Relaxed structures: amorphous SiO2/HfO2 with an oxide layer of 75% V and 25% Ga

Each slab has the added oxide between SiO2 below and HfO2 above. Learned potentials melted, quenched and relaxed it. DFT then relaxed only its middle, for up to 12 steps.

A slab (Ga2Hf24O114Si24V6), relaxed in r2SCAN:
170
Lattice="10.5 0 0 0 10.5 0 0 0 30" pbc="T T F"
O 10.183 8.895 5.347
O 0.717 1.18 5.57
O 9.416 6.224 5.618
O 10.373 3.712 5.695
O 7.665 4.291 5.967
Si 0.645 10.102 6.042
O 4.187 0.811 6.064
O 5.076 3.48 6.109
Si 9.2 7.764 6.113
O 2.51 2.918 6.246
O 7.568 8.087 6.166
O 2.205 9.547 6.197
Si 9.216 4.729 6.271
Si 0.905 2.618 6.372
O 4.89 8.663 6.52
Si 3.995 2.358 6.638
Si 6.223 4.49 6.715
O 5.842 6.102 6.677
Si 3.746 9.859 6.738
Si 6.169 7.696 6.975
O 10.27 10.38 7.375
O 9.73 7.758 7.647
O 9.373 4.705 7.902
O 0.59 2.769 7.992
O 6.368 3.982 8.243
O 4.166 2.169 8.259
Si 9.988 9.17 8.389
O 3.679 10.112 8.358
O 6.127 0.39 8.54
O 6.428 7.874 8.599
Si 10.389 3.931 8.914
Si 4.596 0.791 9.021
O 0.977 9.071 9.009
O 8.571 9.499 9.066
Si 7.238 10.292 9.598
Si 6.32 4.577 9.762
O 1.003 4.688 9.757
O 9.484 3.196 10.049
Si 7.193 7.632 10.032
O 7.025 6.008 10.068
O 7.831 1.124 10.223
O 4.794 4.813 10.242
O 1.698 6.96 10.347
Si 1.512 8.55 10.439
O 4.443 1.056 10.584
O 6.624 9.116 10.58
Si 8.259 2.529 10.84
O 6.99 3.526 10.791
O 8.637 7.627 10.846
O 2.967 9.089 10.88
Si 1.358 5.563 11.059
O 0.39 8.859 11.543
Si 4.267 5.511 11.586
O 4.591 7.113 11.558
O 2.726 5.085 11.777
Si 9.391 8.476 12.006
Si 4.183 0.786 12.149
Si 3.928 8.526 12.066
O 0.228 5.624 12.197
O 8.669 9.887 12.276
O 8.667 2.121 12.358
O 2.583 0.738 12.497
O 4.83 9.831 12.508
O 4.995 4.851 12.898
O 4.902 2.018 12.964
Si 9.062 0.714 13.092
O 0.163 0.631 13.372
O 9.47 7.598 13.36
O 3.093 8.162 13.431
Si 1.557 1.285 13.627
Si 10.167 6.158 13.649
O 1.545 2.865 13.658
V 4.991 3.466 13.945
O 9.019 5.09 14.123
O 8.179 0.622 14.469
O 5.646 7.959 14.603
O 6.508 3.569 14.667
O 0.793 6.307 14.794
V 4.133 8.064 14.903
O 2.08 1.027 15.147
O 3.804 3.569 15.065
V 7.721 4.796 15.295
Ga 1.806 3.112 15.405
O 7.033 6.124 15.742
O 3.569 6.578 15.711
O 10.403 2.405 15.788
O 5.804 0.682 15.921
O 3.844 9.43 15.893
V 7.302 0.162 15.954
Ga 2.224 10.187 16.346
Hf 1.84 6.387 16.475
O 8.302 4.068 16.741
O 1.504 4.291 16.735
O 0.297 10.491 16.692
O 7.665 9.257 16.876
O 8.136 1.382 16.994
V 9.877 1.425 16.984
O 1.556 8.328 17.018
O 2.337 0.254 18.24
O 10.16 2.547 18.381
O 2.529 5.724 18.469
O 6.295 2.659 18.588
O 2.943 2.924 18.634
O 9.691 7.976 18.57
Hf 8.026 3.952 18.739
O 6.337 5.131 18.656
O 9.866 5.119 18.73
O 6.112 7.895 18.731
Hf 0.841 9.259 18.696
O 9.639 0.026 18.756
Hf 1.167 4.029 18.847
O 3.362 8.353 18.831
Hf 7.991 9.118 18.886
O 6.103 10.283 18.882
Hf 4.697 3.774 19.059
V 4.814 8.907 19.457
Hf 2.745 1.263 19.976
Hf 6.394 1.289 20.133
Hf 9.825 6.59 20.096
Hf 9.891 1.35 20.226
O 8.194 2.455 20.177
Hf 6.396 6.464 20.178
Hf 2.795 6.709 20.193
O 1.101 7.779 20.155
O 1.118 2.518 20.34
O 4.601 2.34 20.444
O 8.035 7.663 20.38
O 4.486 5.175 20.532
O 1.097 10.441 20.549
O 1.185 5.241 20.591
O 8.07 5.153 20.557
O 4.357 10.299 20.574
O 8.041 10.419 20.62
O 4.712 7.727 20.764
O 2.817 1.049 22.258
O 6.316 1.046 22.258
O 9.823 1.051 22.259
O 2.815 6.298 22.256
O 6.32 6.295 22.254
O 9.827 6.301 22.257
O 2.813 3.771 22.454
O 6.316 3.768 22.451
O 9.817 3.771 22.451
O 2.818 9.021 22.457
O 6.317 9.019 22.451
O 9.819 9.021 22.456
Hf 1.066 4.888 22.74
Hf 4.564 4.883 22.736
Hf 8.065 4.883 22.738
Hf 1.068 10.136 22.744
Hf 4.566 10.135 22.743
Hf 8.066 10.133 22.743
Hf 2.813 2.298 23.843
Hf 6.314 2.297 23.843
Hf 9.816 2.3 23.843
Hf 2.817 7.547 23.843
Hf 6.317 7.545 23.841
Hf 9.82 7.549 23.845
O 1.067 1.007 24.216
O 4.565 1.002 24.216
O 8.062 1.002 24.214
O 4.568 6.25 24.21
O 1.067 6.255 24.217
O 8.067 6.252 24.21
O 1.063 3.449 24.27
O 4.565 3.443 24.264
O 8.065 3.444 24.265
O 1.069 8.697 24.273
O 4.569 8.692 24.268
O 8.065 8.693 24.269

A slab (Ga2Hf24O114Si24V6), relaxed in r2SCAN:
170
Lattice="10.5 0 0 0 10.5 0 0 0 30" pbc="T T F"
O 1.71 0.561 5.392
O 2.025 3.406 5.52
O 8.828 3.955 5.831
O 2.77 6.049 5.782
O 9.518 6.581 5.772
O 4.935 7.755 5.895
O 2.35 8.626 5.9
O 10.242 9.147 5.866
Si 1.447 2 6.113
O 10.325 1.927 6.236
Si 1.227 9.735 6.235
O 7.623 1.511 6.341
Si 3.375 7.465 6.35
O 7.717 8.217 6.447
Si 2.111 4.739 6.496
Si 8.882 2.516 6.608
Si 9.522 5.212 6.615
Si 9.323 7.994 6.554
Si 6.15 8.318 6.867
O 0.576 4.932 6.994
O 5.924 9.937 6.959
Si 6.875 0.625 7.507
O 2.175 1.933 7.57
O 3.033 4.495 7.791
O 1.116 10.161 7.825
O 8.635 5.38 7.982
O 3.365 7.484 7.976
O 9.944 7.774 8.06
O 8.842 2.826 8.206
O 5.944 7.46 8.246
O 8.086 10.448 8.352
O 5.98 1.523 8.499
Si 1.67 0.915 8.723
Si 8.258 4.146 8.957
Si 4.543 7.228 9.065
O 6.67 3.954 9.181
Si 3.267 4.532 9.344
Si 5.665 2.686 9.54
O 4.179 3.241 9.452
O 3.047 0.585 9.553
O 4.158 5.808 9.747
Si 10.204 8.006 9.718
O 0.765 1.788 9.778
Si 8.252 10.174 9.944
O 9.706 9.513 10.073
O 1.895 4.274 10.162
O 4.741 8.181 10.329
O 8.968 4.112 10.373
O 9.266 6.9 10.43
O 7.122 9.16 10.454
O 1.115 7.937 10.604
O 8.086 0.983 10.892
Si 3.747 1.198 10.91
O 5.308 1.784 10.882
Si 1.366 2.89 10.856
Si 6.126 8.138 11.18
O 6.861 6.702 11.351
O 2.654 2.219 11.582
Si 8.444 6.69 11.811
Si 9.253 3.889 11.942
O 3.836 10.456 11.877
O 0.263 3.271 11.975
Si 1.448 8.116 12.25
Si 7.971 1.248 12.495
O 8.879 5.324 12.56
O 3.057 8.114 12.61
O 5.643 8.648 12.628
O 8.299 2.808 12.672
O 8.668 7.906 12.806
Si 4.151 9.255 12.849
O 0.904 9.514 12.855
O 0.974 6.763 13.052
O 6.537 0.942 13.232
O 8.976 0.243 13.279
Ga 8.535 9.037 14.123
O 4.349 10.039 14.288
Hf 0.339 0.274 14.385
O 0.16 4.58 14.594
V 5.944 0.16 14.68
V 1.036 5.906 14.655
O 6.932 9.328 14.934
O 9.895 9.322 15.331
O 2.083 0.142 15.421
O 10.181 1.78 15.401
O 2.59 5.396 15.503
O 3.213 7.995 15.653
O 0.394 6.921 15.814
O 6.185 1.181 15.977
O 5.152 6.064 16.119
V 3.545 6.507 16.433
O 8.323 6.97 16.365
O 6.75 3.761 16.521
V 2.751 9.571 16.553
O 4.304 2.663 16.909
Ga 10.186 2.795 16.875
O 4.517 9.719 16.92
Hf 6.96 5.847 17.063
Hf 9.816 8.102 17.102
O 1.523 3.02 17.224
O 1.463 8.857 17.295
V 5.989 2.577 17.384
O 9.255 4.258 17.397
O 8.059 9.447 17.366
V 2.855 2.217 17.836
O 2.735 0.466 18.097
O 3.292 6.684 18.136
Hf 6.038 9.393 18.125
O 6.13 7.456 18.172
O 9.893 1.607 18.41
O 6.827 1.12 18.496
O 10.336 6.784 18.626
Hf 8.697 0.03 18.903
O 5.866 3.342 18.918
O 7.427 5.591 18.961
O 10.111 9.228 19.04
Hf 9.426 5.014 19.201
O 3.186 2.535 19.4
O 4.48 9.189 19.592
O 0.536 4.008 19.782
O 7.282 9.153 19.848
Hf 3.258 0.317 20.139
Hf 3.426 7.443 20.101
Hf 6.958 7.209 20.184
Hf 6.837 2.245 20.328
Hf 10.384 2.324 20.323
O 8.507 3.458 20.273
Hf 0.285 7.835 20.346
O 2.053 8.985 20.309
O 8.567 0.995 20.744
O 1.714 6.48 20.731
O 1.481 1.076 20.787
O 5.127 1.105 20.778
O 5.14 6.535 20.757
O 8.86 6.601 20.772
O 3.393 2.375 22.424
O 6.893 2.382 22.429
O 10.387 2.379 22.418
O 3.402 7.623 22.419
O 6.908 7.63 22.423
O 10.392 7.625 22.414
O 3.398 5.096 22.62
O 6.897 5.102 22.626
O 10.397 5.096 22.616
O 3.4 10.348 22.611
O 6.898 10.352 22.619
O 10.395 10.351 22.608
Hf 1.646 0.963 22.897
Hf 5.148 0.966 22.91
Hf 8.646 0.97 22.903
Hf 1.647 6.209 22.901
Hf 5.148 6.214 22.908
Hf 8.65 6.218 22.905
Hf 3.394 3.625 24.012
Hf 6.895 3.632 24.016
Hf 10.393 3.626 24.008
Hf 3.399 8.877 24.002
Hf 6.903 8.88 24.008
Hf 10.398 8.879 23.998
O 1.639 2.329 24.373
O 5.141 2.332 24.386
O 8.646 2.337 24.381
O 1.645 4.773 24.435
O 5.142 4.775 24.44
O 8.647 4.78 24.437
O 1.648 7.582 24.367
O 5.153 7.583 24.378
O 8.658 7.586 24.38
O 1.649 10.023 24.422
O 5.148 10.023 24.432
O 8.651 10.03 24.43

A slab (Ga2Hf24O114Si24V6), relaxed in r2SCAN:
170
Lattice="10.5 0 0 0 10.5 0 0 0 30" pbc="T T F"
O 8.546 9.016 5.283
O 9.991 1.163 5.48
O 8.214 6.169 5.513
O 1.482 3.083 5.908
O 9.409 3.753 5.925
Si 7.879 7.685 6.046
Si 9.007 10.452 6.034
O 6.736 4.058 6.109
O 2.165 5.665 6.192
O 6.249 7.796 6.202
O 7.59 0.715 6.251
Si 10.462 2.546 6.269
Si 8.198 4.75 6.355
O 4.088 3.887 6.529
O 3.49 7.952 6.495
Si 2.477 4.132 6.676
O 5.176 10.099 6.718
Si 4.969 8.501 6.94
Si 2.273 7.023 7.09
O 0.841 7.789 7.139
Si 5.566 3.624 7.157
Si 6.334 0.602 7.27
O 9.816 9.944 7.359
O 5.664 2.043 7.47
O 8.616 7.689 7.484
O 10.492 2.224 7.852
Si 10.016 8.405 7.86
O 8.33 4.993 7.972
O 2.137 4.033 8.261
O 4.992 8.235 8.528
O 6.987 0.029 8.635
O 5.89 4.426 8.556
O 2.608 6.528 8.615
Si 7.31 4.896 9.236
Si 0.014 1.644 9.34
Si 2.076 5.179 9.429
O 10.094 8.291 9.441
O 1.106 0.504 9.624
O 9.01 1.237 9.671
O 2.58 8.984 9.794
Si 4.162 8.59 9.859
Si 7.671 0.453 10.03
O 0.552 5.269 10.11
O 8.434 4.074 10.177
O 7.024 6.137 10.243
O 0.371 2.81 10.374
O 3.187 4.854 10.544
Si 10.004 4.117 10.714
O 4.866 9.834 10.665
Si 1.668 9.972 10.737
O 6.655 1.471 10.77
O 4.304 7.315 10.812
Si 9.526 8.679 10.904
O 8.21 9.653 10.852
O 0.378 9.343 11.537
O 8.992 7.331 11.636
Si 7.553 6.585 11.743
O 4.98 3.413 11.788
O 2.678 0.096 11.864
Si 3.835 4.562 11.99
Si 5.98 2.155 12.074
Si 4.241 10.2 12.141
O 9.73 3.989 12.325
Si 4.846 7.391 12.326
O 6.449 7.574 12.363
O 5.086 0.951 12.758
O 7.612 5.35 12.788
O 4.455 5.874 12.806
O 7.25 2.732 12.909
O 2.615 4.131 12.958
O 4.287 8.787 12.996
Si 8.316 3.943 13.144
O 1.669 6.634 13.761
O 1.273 1.892 14.305
V 2.041 5.188 14.291
O 8.731 3.746 14.725
O 0.676 4.473 14.966
O 3.775 3.054 15.065
V 2.537 1.893 15.392
Ga 10.411 2.829 15.365
O 3.288 0.303 15.508
O 6.219 4.294 15.595
O 9.39 1.286 15.695
O 9.668 8.222 15.722
O 3.109 5.372 15.809
V 4.675 4.225 16.222
Hf 8.073 4.19 16.633
O 7.474 10.14 16.64
O 3.379 8.161 16.666
O 1.722 2.317 16.814
O 8.376 6.121 16.9
V 2.87 9.781 16.896
V 8.352 0.904 17.001
O 0.801 6.497 16.983
V 9.739 7.253 16.956
O 1.21 9.83 17.08
O 9.913 3.49 17.213
O 7.333 2.37 17.346
O 4.89 5.683 17.317
O 4.732 3.117 17.487
Hf 2.732 6.47 17.552
O 3.553 10.457 18.303
O 9.328 0.604 18.525
O 9.528 8.218 18.505
Hf 0.769 2.912 18.655
O 2.117 4.464 18.729
O 7.343 4.499 18.729
O 1.758 7.987 18.918
Hf 5.949 6.15 19.004
Hf 6 2.751 19.088
O 6.76 8.042 19.071
Hf 0.489 9.628 19.071
O 6.649 0.754 19.221
O 1.337 1.036 19.171
O 4.123 6.957 19.247
Ga 5.909 9.606 19.644
O 5.074 4.548 19.907
O 9.713 2.952 19.994
O 4.346 2.21 20.075
Hf 3.017 0.809 20.334
Hf 8.391 0.847 20.384
O 9.572 6.163 20.351
Hf 8.501 7.876 20.358
Hf 3.163 4.3 20.465
Hf 8.541 4.52 20.49
Hf 2.961 7.939 20.494
O 4.339 9.573 20.539
O 9.632 9.653 20.619
O 1.963 2.714 20.903
O 7.246 2.685 20.856
O 7.074 6.173 20.873
O 1.776 9.635 20.889
O 2.241 6.074 20.997
O 7.217 9.645 21.004
O 3.109 0.888 22.568
O 8.361 0.891 22.577
O 3.108 4.392 22.57
O 8.358 4.394 22.577
O 3.11 7.891 22.568
O 8.361 7.89 22.576
O 0.582 0.896 22.768
O 5.834 0.898 22.767
O 0.58 4.395 22.765
O 5.833 4.397 22.768
O 0.583 7.894 22.767
O 5.834 7.897 22.77
Hf 1.696 2.646 23.052
Hf 6.948 2.646 23.06
Hf 1.697 6.145 23.053
Hf 6.949 6.146 23.062
Hf 1.698 9.645 23.053
Hf 6.949 9.646 23.061
Hf 4.361 0.894 24.153
Hf 9.613 0.895 24.16
Hf 4.361 4.395 24.154
Hf 9.613 4.395 24.159
Hf 4.361 7.895 24.155
Hf 9.613 7.894 24.159
O 3.066 2.643 24.523
O 8.318 2.646 24.533
O 3.068 6.146 24.525
O 8.319 6.147 24.535
O 3.068 9.643 24.526
O 8.32 9.642 24.534
O 0.259 2.646 24.581
O 5.507 2.646 24.581
O 0.261 6.144 24.579
O 5.508 6.145 24.582
O 0.26 9.646 24.58
O 5.508 9.648 24.581

A slab (Ga2Hf24O114Si24V6), relaxed in r2SCAN:
170
Lattice="10.5 0 0 0 10.5 0 0 0 30" pbc="T T F"
O 1.194 2.421 5.33
O 9.444 0.815 5.69
O 1.853 4.984 5.713
O 3.773 2.955 5.755
O 1.628 7.661 5.808
Si 2.246 3.444 6.048
O 3.962 6.274 6.034
O 5.391 8.342 5.964
O 7.312 9.922 5.989
O 5.031 0.62 6.104
O 1.341 10.381 6.109
Si 0.433 1.247 6.152
O 9.752 8.802 6.278
Si 2.404 6.354 6.403
O 6.418 5.698 6.535
Si 0.856 8.887 6.546
Si 8.786 10.09 6.541
Si 5.823 9.786 6.578
Si 4.861 2.137 6.662
O 6.269 3.005 6.674
Si 5.295 6.881 6.678
Si 6.443 4.4 7.527
O 2.088 3.343 7.647
O 0.125 1.775 7.655
O 2.34 6.485 8.032
O 1.108 8.76 8.144
O 4.353 1.982 8.214
O 5.719 9.681 8.206
O 8.699 10.322 8.157
O 5.27 7.155 8.28
O 5.158 4.375 8.523
Si 0.986 2.712 8.635
O 7.704 4.504 8.558
Si 1.553 7.498 9.045
Si 5.941 8.342 9.135
O 0.121 3.906 9.283
Si 4.781 2.975 9.404
Si 8.984 4.021 9.521
O 7.591 8.383 9.485
O 0.108 6.923 9.609
Si 8.539 9.764 9.685
O 1.492 1.803 9.796
O 8.68 2.511 9.954
O 6.126 2.479 10.091
O 2.454 7.877 10.286
O 7.526 0.24 10.476
O 3.669 2.796 10.607
O 5.206 8.378 10.605
O 9.993 9.802 10.567
Si 7.44 1.825 10.742
O 9.076 5.096 10.738
Si 10.105 6.317 11.031
Si 2.302 2.045 11.147
O 1.989 0.526 11.704
O 1.036 6.186 11.847
Si 2.062 7.473 11.818
Si 0.577 10.129 11.829
O 9.098 7.192 12.009
Si 5.012 7.827 12.125
O 1.694 3.117 12.232
O 7.538 2.124 12.273
O 6.215 6.715 12.328
O 3.532 7.163 12.411
O 1.188 8.715 12.381
O 10.271 0.39 12.997
V 7.81 6.519 13.021
O 5.169 8.916 13.306
O 8.041 4.921 13.389
Ga 7.734 3.096 13.73
V 2.187 3.475 13.906
O 3.895 3.476 13.918
Si 9.582 0.799 14.397
O 8.178 10.405 14.43
O 9.213 2.409 14.542
O 7.913 7.373 14.466
O 6.32 2.692 14.704
O 1.61 4.788 14.719
O 1.873 2.024 14.814
Si 4.707 8.927 14.887
O 3.44 10.007 14.925
Si 4.969 3.304 15.222
O 4.493 7.509 15.54
O 5.841 9.742 15.736
O 10.302 0.615 15.807
V 2.945 0.948 15.775
O 5.049 4.708 15.893
V 7.494 10.132 16.015
O 4.241 2.04 16.057
V 8.296 7.149 16.277
O 9.746 6.281 16.431
O 8.48 8.826 16.721
O 7.635 1.045 16.778
O 6.9 6.56 16.829
Hf 9.565 2.301 16.893
Hf 1.147 5.454 16.935
O 0.483 3.596 16.972
Hf 4.468 6.184 17.148
O 2.374 0.495 17.218
O 2.481 7.039 17.287
O 8.117 3.678 17.409
O 2.968 4.642 17.628
O 9.514 1.433 18.626
O 5.856 4.826 18.655
O 4.713 7.237 18.841
O 6.823 9.657 18.835
V 7.515 4.157 18.942
O 0.782 5.686 18.92
O 1.052 9.154 19.003
O 8.322 5.631 19.143
O 1.495 2.227 19.27
O 6.955 2.248 19.275
Hf 2.428 7.562 19.316
Hf 2.343 0.336 19.371
Ga 7.803 0.603 19.401
O 4.124 1.13 19.492
Hf 2.361 4.087 19.536
O 3.499 9.168 19.958
O 3.135 5.915 20.247
Hf 5.53 9.075 20.237
O 9.063 3.697 20.25
Hf 10.306 2.113 20.495
Hf 5.396 2.207 20.55
O 3.993 3.671 20.49
Hf 5.139 5.631 20.477
Hf 9.935 5.67 20.513
O 9.123 7.506 20.567
Hf 10.248 9.063 20.615
O 9.088 0.301 20.726
O 1.18 0.387 21.028
O 0.957 3.994 21.032
O 6.445 4.066 21.014
O 6.166 7.35 21.014
O 1.15 7.453 20.999
O 6.26 0.354 21.057
O 5.152 2.157 22.664
O 10.402 2.159 22.663
O 5.151 5.66 22.663
O 10.401 5.66 22.661
O 5.151 9.158 22.662
O 10.401 9.161 22.661
O 2.43 2.151 22.859
O 7.679 2.153 22.859
O 2.429 5.65 22.858
O 7.68 5.651 22.86
O 2.429 9.152 22.858
O 7.679 9.152 22.858
Hf 1.316 0.402 23.147
Hf 6.566 0.401 23.146
Hf 1.317 3.901 23.146
Hf 6.567 3.903 23.148
Hf 1.317 7.402 23.145
Hf 6.567 7.402 23.147
Hf 3.902 2.151 24.248
Hf 9.153 2.152 24.248
Hf 3.902 5.651 24.248
Hf 9.153 5.652 24.247
Hf 3.903 9.15 24.246
Hf 9.152 9.152 24.247
O 5.198 0.403 24.619
O 10.448 0.406 24.62
O 5.197 3.906 24.619
O 10.448 3.907 24.617
O 5.198 7.406 24.62
O 10.448 7.407 24.617
O 2.757 0.401 24.673
O 8.007 0.402 24.671
O 2.756 3.9 24.673
O 8.007 3.901 24.675
O 2.757 7.4 24.671
O 8.008 7.402 24.672

A slab (Ga2Hf24O114Si24V6), relaxed in r2SCAN:
170
Lattice="10.5 0 0 0 10.5 0 0 0 30" pbc="T T F"
O 4.05 3.231 5.413
O 6.595 4.036 5.486
O 1.349 4.02 5.665
O 7.47 6.649 5.676
O 6.12 1.372 5.822
O 5.039 7.69 5.831
O 3.249 5.728 5.896
Si 5.555 2.891 5.998
O 6.96 9.418 6.033
Si 2.902 4.169 6.146
O 9.084 4.483 6.084
Si 7.578 5.099 6.25
Si 6.583 7.89 6.312
O 8.576 0.774 6.504
Si 0.034 3.964 6.65
Si 3.808 7.034 6.66
Si 7.029 0.372 6.759
O 2.605 8.134 6.769
O 0.008 2.388 7.038
O 0.534 10.145 7.002
Si 9.966 0.881 7.314
O 5.448 2.96 7.604
O 2.979 3.756 7.737
Si 1.488 8.949 7.655
O 0.316 5.029 7.841
O 6.995 5.216 7.785
O 6.71 7.757 7.937
O 4.504 6.445 8.034
O 0.514 7.755 8.211
O 6.599 0.377 8.383
Si 6.077 6.374 8.504
Si 4.164 3.02 8.561
O 2.411 9.719 8.741
O 9.461 0.794 8.844
Si 0.559 6.25 8.852
O 3.743 1.508 8.969
Si 7.901 0.579 9.454
O 2.008 6.078 9.636
Si 2.783 0.469 9.742
O 4.481 3.865 9.848
O 9.96 6.15 10.032
O 6.032 6.044 10.08
O 1.477 1.19 10.304
O 7.333 1.776 10.398
O 8.559 4.011 10.419
O 8.053 9.741 10.367
Si 5.181 4.88 10.844
O 3.338 7.944 10.877
Si 2.705 6.485 11.028
O 3.732 10.439 10.979
Si 9.763 4.895 11.051
O 5.781 8.692 11.169
Si 7.558 3.106 11.295
O 0.587 4.023 11.261
O 3.901 5.542 11.613
Si 4.263 9.051 11.568
Si 7.278 9.071 11.601
Ga 1.188 2.345 11.662
O 6.227 3.981 11.685
O 1.54 6.735 12.193
O 8.089 7.832 12.208
O 2.938 2.503 12.386
O 9.186 5.477 12.461
O 8.223 2.706 12.699
O 7.114 10.163 12.791
O 0.113 1.574 12.911
O 4.184 9.051 13.208
Si 8.645 6.744 13.262
O 5.699 1.934 13.557
V 3.901 2.249 13.738
Si 9.408 2.231 13.727
V 1.187 7.443 13.728
O 1.725 9.099 13.922
O 9.976 7.375 14.033
V 6.861 0.754 14.084
O 7.499 6.366 14.345
Si 3.232 9.605 14.4
O 3.414 0.705 14.562
O 8.482 1.114 14.582
O 9.855 3.364 14.747
O 3.721 3.462 14.736
O 2.132 6.628 14.791
O 6.063 10.45 15.296
O 5.048 6.931 15.648
V 6.635 6.521 15.903
O 3.529 9.077 15.935
Ga 9.435 3.541 16.492
O 9.45 5.39 16.68
Hf 3.106 7.018 16.665
O 6.304 4.949 16.815
O 7.307 7.751 16.773
Hf 4.763 0.341 16.927
O 5.164 2.308 16.856
O 3.704 5.144 16.948
O 2.607 1.09 17.023
O 8.111 2.426 17.008
O 1.129 7.108 17.196
V 4.882 3.95 17.381
O 0.412 2.676 17.497
Si 10.259 6.338 17.699
O 6.436 10.28 17.939
V 1.776 1.97 18.174
O 3.2 3.146 18.306
O 3.586 7.655 18.525
O 9.295 7.401 18.56
O 4.017 0.018 18.817
Hf 7.998 1.712 18.815
Hf 7.521 8.75 18.82
O 8.915 10.371 18.802
O 0.218 5.438 18.975
O 6.434 6.921 18.984
O 5.314 4.08 19.067
O 1.277 0.437 19.195
O 8.499 3.671 19.247
Hf 2.526 9.202 19.297
Hf 7.144 5.165 19.601
O 6.443 1.619 20.038
O 1.493 2.98 19.991
Hf 3.409 3.651 20.254
O 0.9 8.651 20.302
O 6.114 8.981 20.343
Hf 10.276 3.906 20.42
Hf 10.122 10.385 20.405
Hf 5.138 0.289 20.509
Hf 10.281 6.936 20.53
Hf 4.926 7.105 20.464
O 9.345 1.775 20.619
O 3.496 5.591 20.799
O 8.828 8.81 20.831
O 8.706 5.58 20.874
O 3.573 8.94 20.914
O 3.728 1.818 20.959
O 6.065 5.573 21.096
O 0.778 5.421 21.295
O 4.724 0.18 22.564
O 9.973 0.181 22.558
O 4.722 3.676 22.565
O 9.971 3.678 22.56
O 4.719 7.174 22.558
O 9.969 7.176 22.553
O 2.188 7.177 22.748
O 7.439 7.176 22.747
O 2.194 0.179 22.758
O 7.441 0.175 22.755
O 2.192 3.677 22.759
O 7.441 3.675 22.757
Hf 3.308 1.929 23.049
Hf 8.557 1.926 23.042
Hf 3.305 5.429 23.043
Hf 8.555 5.426 23.036
Hf 3.305 8.926 23.04
Hf 8.555 8.926 23.035
Hf 0.719 0.176 24.145
Hf 5.97 0.173 24.149
Hf 0.716 3.677 24.148
Hf 0.716 7.176 24.14
Hf 5.968 7.174 24.143
Hf 5.969 3.675 24.15
O 4.671 1.929 24.529
O 9.92 1.929 24.52
O 4.67 5.429 24.52
O 9.918 5.432 24.516
O 4.671 8.925 24.515
O 9.92 8.928 24.51
O 1.862 1.927 24.572
O 7.114 1.923 24.569
O 1.861 5.429 24.566
O 7.113 5.427 24.564
O 1.863 8.924 24.565
O 7.115 8.922 24.565
